Relaxed structures: Pnma CaSc2O4(001) on F-43m GaN(100)

2 cells of CaSc2O4(001) on 6 of GaN(100), with [010] along [01-1]; the film is strained by +1.3% and +1.2% in the plane and −0.7% along its normal. The learned potential PET-MAD placed the film on the substrate, for up to three pairs of terminations. DFT then relaxed up to 6 Å on each side of the interface, with the rest of the substrate held and the rest of the film rigid, and the same atoms of each slab alone.

The interface (16 Ca, 54 Ga, 54 N, 64 O and 32 Sc atoms), relaxed in r2SCAN+rVV10:
220
Lattice="0 6.359 0 -9.5386 -3.1795 0 0 0 56" pbc="T T F"
N -6.423 1.591 7.035
N -0.064 1.591 7.035
N -3.243 4.771 7.035
Ga -9.533 -2.916 8.246
Ga -6.354 0.264 8.246
Ga -3.174 3.443 8.246
Ga -9.533 -0.264 8.251
Ga -3.174 -0.264 8.251
Ga -6.354 2.916 8.251
N -7.947 -0.003 9.354
N -4.769 0.005 9.353
N -1.588 -0.003 9.354
N -7.949 3.184 9.353
N -4.768 3.177 9.354
N -1.59 3.185 9.353
Ga -7.931 -1.589 10.491
Ga -4.786 -1.589 10.486
Ga -7.966 1.59 10.486
Ga -4.752 1.591 10.491
Ga -1.607 1.59 10.486
Ga -1.572 4.77 10.491
N -6.358 -1.589 11.608
N -6.36 1.59 11.593
N -3.179 1.59 11.608
N -0.001 1.59 11.593
N -3.18 4.77 11.593
N 0.001 4.77 11.608
Ga -6.359 0 12.728
Ga -3.179 0 12.728
Ga 0 0 12.728
Ga -6.359 3.179 12.728
Ga -3.179 3.18 12.728
Ga 0 3.179 12.728
N -7.949 0 13.852
N -4.769 0 13.852
N -1.59 0 13.852
N -7.949 3.179 13.852
N -4.769 3.18 13.852
N -1.59 3.179 13.852
Ga -7.949 -1.59 14.976
Ga -4.769 -1.59 14.976
Ga -7.949 1.59 14.976
Ga -4.769 1.59 14.976
Ga -1.59 1.59 14.976
Ga -1.59 4.769 14.976
N -6.359 -1.59 16.1
N -6.359 1.59 16.1
N -3.179 1.59 16.1
N 0 1.59 16.1
N -3.179 4.769 16.1
N 0 4.769 16.1
Ga -6.359 0 17.224
Ga -3.179 0 17.224
Ga 0 0 17.224
Ga -6.359 3.179 17.224
Ga -3.179 3.18 17.224
Ga 0 3.179 17.224
N -7.949 0 18.348
N -4.769 0 18.348
N -1.59 0 18.348
N -7.949 3.179 18.348
N -4.769 3.18 18.348
N -1.59 3.179 18.348
Ga -7.949 -1.59 19.473
Ga -4.769 -1.59 19.473
Ga -7.949 1.59 19.473
Ga -4.769 1.59 19.473
Ga -1.59 1.59 19.473
Ga -1.59 4.769 19.473
N -6.359 -1.59 20.597
N -6.359 1.59 20.597
N -3.179 1.59 20.597
N 0 1.59 20.597
N -3.179 4.769 20.597
N 0 4.769 20.597
Ga -9.527 -0.002 21.718
Ga -6.361 0.002 21.702
Ga -3.197 0.001 21.705
Ga -9.507 3.182 21.726
Ga -6.363 3.178 21.717
Ga -3.201 3.178 21.717
N -7.928 0.012 22.84
N -4.789 -0.009 22.823
N -1.588 0.012 22.8
N -1.594 3.178 22.808
N -7.918 3.19 22.883
N -4.794 3.159 22.852
Ga -1.63 1.583 23.915
Ga -1.612 4.788 23.886
Ga -4.8 -1.592 23.954
Ga -7.894 -1.548 23.996
Ga -7.893 1.571 23.997
Ga -4.8 1.557 23.975
N -9.527 1.678 25.017
N -0.002 1.678 25.008
N -3.191 4.731 24.983
N -3.208 1.529 25.053
N -6.33 -1.581 25.188
N -6.334 1.496 25.207
Ga -0.368 3.274 25.972
Ga -3.225 3.145 26.139
Ga -9.482 -3.072 26.153
Ga -3.124 -0.093 26.172
Ga -6.429 3.134 26.279
Ga -6.039 -0.054 26.444
O -1.542 0.256 27.101
N -1.705 3.437 27.176
O -4.761 2.851 27.289
N -8.008 3.364 27.291
N -4.444 -0.502 27.468
O -6.888 0.416 28.207
Ca -1.531 1.946 28.817
Ca -1.546 5.14 28.767
Sc -7.915 2.123 29.027
Sc -4.726 3.893 29.041
Sc -7.97 -1.23 29.053
Sc -4.778 0.582 29.179
O -9.37 0.468 29.395
O -6.632 3.716 29.398
O -9.456 -2.716 29.517
O -2.855 0.525 29.989
O -2.879 3.715 30.007
O -5.071 -0.897 30.517
O -5.054 2.107 30.516
O -7.956 -1.046 31.141
O -7.948 2.055 31.16
Sc -9.366 -2.692 31.548
Sc -3.189 -1.022 31.486
Sc -9.34 0.497 31.483
Sc -3.214 2.147 31.478
Ca -6.301 3.716 31.782
Ca -6.315 0.545 32.019
O -1.17 2.105 32.108
O -1.172 5.287 32.127
O -3.708 0.548 32.681
O -3.741 3.735 32.653
O -8.508 -2.644 33.399
O -8.508 0.535 33.399
O -5.936 -1.065 33.888
O -5.936 2.115 33.888
Ca -1.529 0.54 34.102
Ca -1.529 3.719 34.102
Sc -4.625 0.523 34.54
Sc -4.625 3.703 34.54
Sc -7.966 -1.052 34.599
Sc -7.966 2.127 34.599
O -3.2 -1.053 34.945
O -3.2 2.127 34.945
O -0.357 2.114 35.511
O -0.357 5.293 35.511
O -7.556 0.537 36.054
O -7.556 3.716 36.054
O -4.714 0.523 36.622
O -4.714 3.702 36.622
Sc -9.485 -2.655 36.967
Sc -3.289 -1.052 37.025
Sc -9.485 0.524 36.967
Sc -3.289 2.128 37.025
Ca -6.386 -1.067 37.464
Ca -6.386 2.112 37.464
O -1.978 0.534 37.677
O -1.978 3.714 37.677
O -8.945 -1.063 38.167
O -8.945 2.117 38.167
O -4.175 -1.063 38.915
O -4.175 2.116 38.915
O -6.747 0.534 39.405
O -6.747 3.714 39.405
Ca -1.617 2.112 39.618
Ca -1.617 5.292 39.618
Sc -8.057 -1.053 40.056
Sc -4.715 0.525 40.114
Sc -8.057 2.127 40.056
Sc -4.715 3.704 40.114
O -9.482 -2.656 40.46
O -9.482 0.523 40.46
O -2.788 0.536 41.026
O -2.788 3.716 41.026
O -5.124 -1.066 41.571
O -5.124 2.113 41.571
O -7.968 -1.052 42.137
O -7.968 2.127 42.137
Sc -9.393 -2.659 42.541
Sc -3.197 -1.051 42.483
Sc -9.393 0.521 42.541
Sc -3.197 2.128 42.483
Ca -6.299 0.541 42.98
Ca -6.299 3.72 42.98
O -1.166 2.115 43.192
O -1.166 5.294 43.192
O -3.735 0.536 43.683
O -3.735 3.715 43.683
O -8.448 -2.645 44.353
O -8.448 0.535 44.353
O -5.864 -1.054 44.905
O -5.864 2.125 44.905
Ca -1.45 0.535 45.193
Ca -1.45 3.715 45.193
Sc -7.97 -1.055 45.553
Sc -4.62 0.535 45.557
Sc -7.97 2.125 45.553
Sc -4.62 3.715 45.557
O -3.199 -1.054 45.966
O -3.199 2.125 45.966
O -0.268 2.124 46.451
O -0.268 5.303 46.451
O -7.397 0.535 46.913
O -7.397 3.715 46.913
O -4.634 0.536 47.885
Sc -3.035 2.126 47.945
O -4.634 3.716 47.885
Sc -3.035 5.305 47.945
Sc -9.328 -2.642 48.076
Sc -9.328 0.537 48.076
Ca -6.411 -1.053 48.228
Ca -6.411 2.126 48.228
O -1.883 0.536 48.349
O -1.883 3.716 48.349
O -8.524 -1.054 48.983
O -8.524 2.126 48.983

The strained slab of Pnma CaSc2O4(001) alone (16 Ca, 64 O and 32 Sc atoms), relaxed in r2SCAN+rVV10:
112
Lattice="0 6.359 0 -9.5386 -3.1795 0 0 0 34.56" pbc="T T F"
O -3.759 -1.048 6.834
O -3.758 2.132 6.834
O -6.661 0.542 7.459
O -6.661 3.721 7.458
Ca -1.657 2.132 7.59
Ca -1.657 5.311 7.59
Sc -4.57 0.542 7.746
Sc -4.571 3.722 7.746
O -9.402 -2.638 7.95
Sc -7.816 -1.048 7.87
O -9.402 0.542 7.949
Sc -7.816 2.131 7.87
O -2.642 0.542 8.899
O -2.642 3.722 8.899
O -5.038 -1.048 9.358
O -5.038 2.131 9.358
O -7.959 -1.048 9.855
O -7.959 2.131 9.855
Sc -9.379 -2.637 10.266
Sc -3.2 -1.048 10.264
Sc -9.379 0.542 10.267
Sc -3.2 2.131 10.264
Ca -6.217 0.542 10.634
Ca -6.217 3.721 10.634
O -1.096 2.132 10.899
O -1.096 5.311 10.899
O -3.68 0.541 11.458
O -3.68 3.721 11.458
O -8.508 -2.637 12.138
O -8.508 0.542 12.138
O -5.936 -1.057 12.627
O -5.936 2.122 12.627
Ca -1.529 0.547 12.841
Ca -1.529 3.726 12.841
Sc -7.966 -1.045 13.337
Sc -4.625 0.53 13.279
Sc -7.966 2.134 13.337
Sc -4.625 3.71 13.279
O -3.2 -1.046 13.683
O -3.2 2.134 13.683
O -0.357 2.121 14.25
O -0.357 5.301 14.25
O -7.556 0.544 14.793
O -7.556 3.723 14.793
O -4.714 0.53 15.361
O -4.714 3.709 15.361
Sc -9.485 -2.648 15.706
Sc -9.485 0.531 15.706
Sc -3.289 -1.044 15.764
Sc -3.289 2.135 15.764
Ca -6.386 -1.06 16.202
Ca -6.386 2.119 16.202
O -1.978 0.542 16.416
O -1.978 3.721 16.416
O -8.945 -1.055 16.905
O -8.945 2.124 16.905
O -4.175 -1.056 17.654
O -4.175 2.124 17.654
O -6.747 0.542 18.144
O -6.747 3.721 18.144
Ca -1.617 2.119 18.357
Ca -1.617 5.299 18.357
Sc -8.057 -1.045 18.794
Sc -8.057 2.134 18.794
Sc -4.715 0.532 18.853
Sc -4.715 3.711 18.853
O -9.482 -2.649 19.199
O -9.482 0.53 19.199
O -2.788 0.543 19.764
O -2.788 3.723 19.764
O -5.124 -1.059 20.31
O -5.124 2.12 20.31
O -7.968 -1.045 20.876
O -7.968 2.134 20.876
Sc -3.197 -1.044 21.222
Sc -3.197 2.135 21.222
Sc -9.393 -2.652 21.28
Sc -9.393 0.528 21.28
Ca -6.299 0.548 21.719
Ca -6.299 3.727 21.719
O -1.166 2.122 21.93
O -1.166 5.301 21.93
O -3.735 0.543 22.422
O -3.735 3.722 22.422
O -8.448 -2.638 23.092
O -8.448 0.542 23.092
O -5.864 -1.047 23.644
O -5.864 2.132 23.644
Ca -1.45 0.542 23.931
Ca -1.45 3.722 23.931
Sc -7.969 -1.048 24.292
Sc -4.62 0.542 24.296
Sc -7.969 2.132 24.292
Sc -4.62 3.722 24.296
O -3.199 -1.047 24.705
O -3.199 2.132 24.705
O -0.268 2.131 25.19
O -0.268 5.311 25.19
O -7.397 0.542 25.652
O -7.397 3.722 25.652
O -4.634 0.543 26.624
O -4.634 3.723 26.624
Sc -3.035 2.133 26.683
Sc -3.035 5.312 26.683
Sc -9.328 -2.635 26.815
Sc -9.328 0.544 26.815
Ca -6.411 -1.046 26.966
Ca -6.411 2.133 26.966
O -1.883 0.543 27.087
O -1.883 3.723 27.087
O -8.524 -1.046 27.722
O -8.524 2.133 27.722

The interface (16 Ca, 54 Ga, 54 N, 64 O and 32 Sc atoms), relaxed in r2SCAN+rVV10:
220
Lattice="0 6.359 0 -9.5386 -3.1795 0 0 0 56" pbc="T T F"
Ga -7.947 -1.59 7.337
Ga -4.768 1.589 7.337
Ga -1.588 4.769 7.337
N -6.281 -1.588 7.904
N -9.461 1.591 7.904
N -6.438 1.592 7.898
N -3.102 1.591 7.904
N -0.079 1.592 7.898
N -3.258 4.771 7.898
Ga -9.537 0.001 9.031
Ga -6.36 0.003 9.031
Ga -3.178 0 9.031
Ga -0.001 0.003 9.031
Ga -6.358 3.18 9.031
Ga -3.18 3.183 9.031
N -7.949 0.005 10.16
N -4.769 -0.003 10.159
N -1.59 0.005 10.16
N -7.949 3.177 10.159
N -4.769 3.185 10.16
N -1.589 3.177 10.159
Ga -7.948 -1.589 11.28
Ga -4.769 -1.589 11.281
Ga -7.948 1.591 11.281
Ga -4.769 1.591 11.28
Ga -1.589 1.591 11.281
Ga -1.589 4.771 11.28
N -6.359 -1.59 12.4
N -6.359 1.59 12.4
N -3.179 1.59 12.4
N 0 1.59 12.4
N -3.179 4.769 12.4
N 0 4.769 12.4
Ga -6.359 0 13.524
Ga -3.179 0 13.524
Ga 0 0 13.524
Ga -6.359 3.179 13.524
Ga -3.179 3.18 13.524
Ga 0 3.179 13.524
N -7.949 0 14.648
N -4.769 0 14.648
N -1.59 0 14.648
N -7.949 3.179 14.648
N -4.769 3.18 14.648
N -1.59 3.179 14.648
Ga -7.949 -1.59 15.772
Ga -4.769 -1.59 15.772
Ga -7.949 1.59 15.772
Ga -4.769 1.59 15.772
Ga -1.59 1.59 15.772
Ga -1.59 4.769 15.772
N -6.359 -1.59 16.896
N -6.359 1.59 16.896
N -3.179 1.59 16.896
N 0 1.59 16.896
N -3.179 4.769 16.896
N 0 4.769 16.896
Ga -6.359 0 18.02
Ga -3.179 0 18.02
Ga 0 0 18.02
Ga -6.359 3.179 18.02
Ga -3.179 3.18 18.02
Ga 0 3.179 18.02
N -7.949 0 19.145
N -4.769 0 19.145
N -1.59 0 19.145
N -7.949 3.179 19.145
N -4.769 3.18 19.145
N -1.59 3.179 19.145
Ga -7.949 -1.59 20.269
Ga -4.769 -1.59 20.269
Ga -7.949 1.59 20.269
Ga -4.769 1.59 20.269
Ga -1.59 1.59 20.269
Ga -1.59 4.769 20.269
N -6.354 -1.595 21.396
N -6.357 1.577 21.406
N -3.176 1.596 21.389
N -0.005 1.603 21.367
N -3.173 4.766 21.395
N -0.005 4.773 21.376
Ga -6.341 -0.018 22.54
Ga -3.185 0.006 22.504
Ga -0.024 0.015 22.464
Ga -6.325 3.176 22.521
Ga -3.156 3.177 22.533
Ga -0.036 3.183 22.491
N -7.991 -0.007 23.607
N -1.575 0.07 23.609
N -4.744 3.127 23.65
N -7.977 3.203 23.569
N -4.746 -0.057 23.657
N -1.56 3.215 23.678
Ga -8.028 1.625 24.637
Ga -8.067 -1.607 24.702
Ga -4.62 1.532 24.796
Ga -1.657 1.587 24.846
Ga -4.612 4.699 24.801
Ga -1.669 4.904 24.766
N -6.415 -1.704 25.725
N -6.415 1.481 25.706
N -9.475 1.938 25.941
N -3.146 1.485 25.983
N -3.095 4.666 25.965
N -9.507 -1.489 26.06
Ga -0.264 3.428 26.421
Ga -6.435 -0.113 26.707
Ga -6.51 3.058 26.701
Ca -2.828 -0.097 27.585
Ca -3.063 3.078 27.619
O -5.113 -0.632 27.952
O -5.209 2.543 27.959
O -7.602 0.423 28.222
O -7.618 3.602 28.253
O -0.8 3.575 28.34
Sc -9.033 2.072 28.499
Sc -9.007 -1.235 28.567
O -0.814 0.431 28.958
Sc -5.611 0.914 29.163
Sc -5.624 4.107 29.178
O -3.708 0.813 29.876
O -3.721 3.981 29.865
O -6.057 -0.769 30.551
O -8.989 2.08 30.639
O -6.05 2.417 30.559
O -9.012 -1.005 30.656
Sc -0.827 0.577 31.061
Sc -3.993 -0.817 31.266
Sc -3.996 2.368 31.267
Sc -0.726 3.768 31.29
Ca -7.296 -2.412 31.781
Ca -7.222 0.777 31.768
O -1.997 2.246 31.923
O -1.989 5.42 31.92
O -4.51 0.753 32.483
O -4.488 3.941 32.492
O -9.376 -2.476 33.135
O -9.376 0.703 33.135
O -6.804 -0.897 33.624
O -6.804 2.283 33.624
Ca -2.397 0.708 33.839
Ca -2.397 3.887 33.839
Sc -8.834 -0.884 34.335
Sc -5.493 0.691 34.276
Sc -8.834 2.295 34.335
Sc -5.493 3.871 34.276
O -4.067 -0.885 34.681
O -4.067 2.295 34.681
O -1.225 2.282 35.248
O -1.225 5.461 35.248
O -8.424 -2.475 35.79
O -8.424 0.705 35.79
O -5.582 0.691 36.358
O -5.582 3.87 36.358
Sc -0.814 0.692 36.704
Sc -0.814 3.872 36.704
Sc -4.157 -0.884 36.761
Sc -4.157 2.296 36.761
Ca -7.254 -0.899 37.2
Ca -7.254 2.28 37.2
O -2.846 0.703 37.413
O -2.846 3.882 37.413
O -0.274 2.285 37.903
O -0.274 5.465 37.903
O -5.043 -0.895 38.652
O -5.043 2.285 38.652
O -7.615 -2.477 39.141
O -7.615 0.702 39.141
Ca -2.485 2.28 39.355
Ca -2.485 5.46 39.355
Sc -8.925 -0.885 39.792
Sc -8.925 2.295 39.792
Sc -5.583 0.693 39.85
Sc -5.583 3.872 39.85
O -0.812 0.691 40.196
O -0.812 3.871 40.196
O -3.656 0.704 40.762
O -3.656 3.884 40.762
O -5.992 -0.898 41.307
O -5.992 2.281 41.307
O -8.836 -0.884 41.873
O -8.836 2.295 41.873
Sc -4.065 -0.883 42.219
Sc -4.065 2.296 42.219
Sc -0.722 0.689 42.277
Sc -0.722 3.868 42.277
Ca -7.167 0.709 42.716
Ca -7.167 3.888 42.716
O -2.034 2.283 42.928
O -2.034 5.462 42.928
O -4.603 0.704 43.419
O -4.603 3.883 43.419
O -9.316 -2.477 44.09
O -9.316 0.703 44.09
O -6.732 -0.886 44.642
O -6.732 2.293 44.642
Ca -2.318 0.703 44.929
Ca -2.318 3.882 44.929
Sc -8.838 -0.887 45.289
Sc -5.488 0.703 45.294
Sc -8.838 2.293 45.289
Sc -5.488 3.883 45.294
O -4.067 -0.886 45.702
O -4.067 2.293 45.702
O -1.136 2.292 46.187
O -1.136 5.471 46.187
O -8.265 -2.476 46.649
O -8.265 0.703 46.649
O -5.502 0.704 47.622
O -5.502 3.884 47.622
Sc -3.903 -0.886 47.681
Sc -3.903 2.294 47.681
Sc -0.657 0.705 47.812
Sc -0.657 3.885 47.812
Ca -7.279 -0.885 47.964
Ca -7.279 2.294 47.964
O -2.751 0.704 48.085
O -2.751 3.884 48.085
O -9.392 -0.885 48.72
O -9.392 2.294 48.72
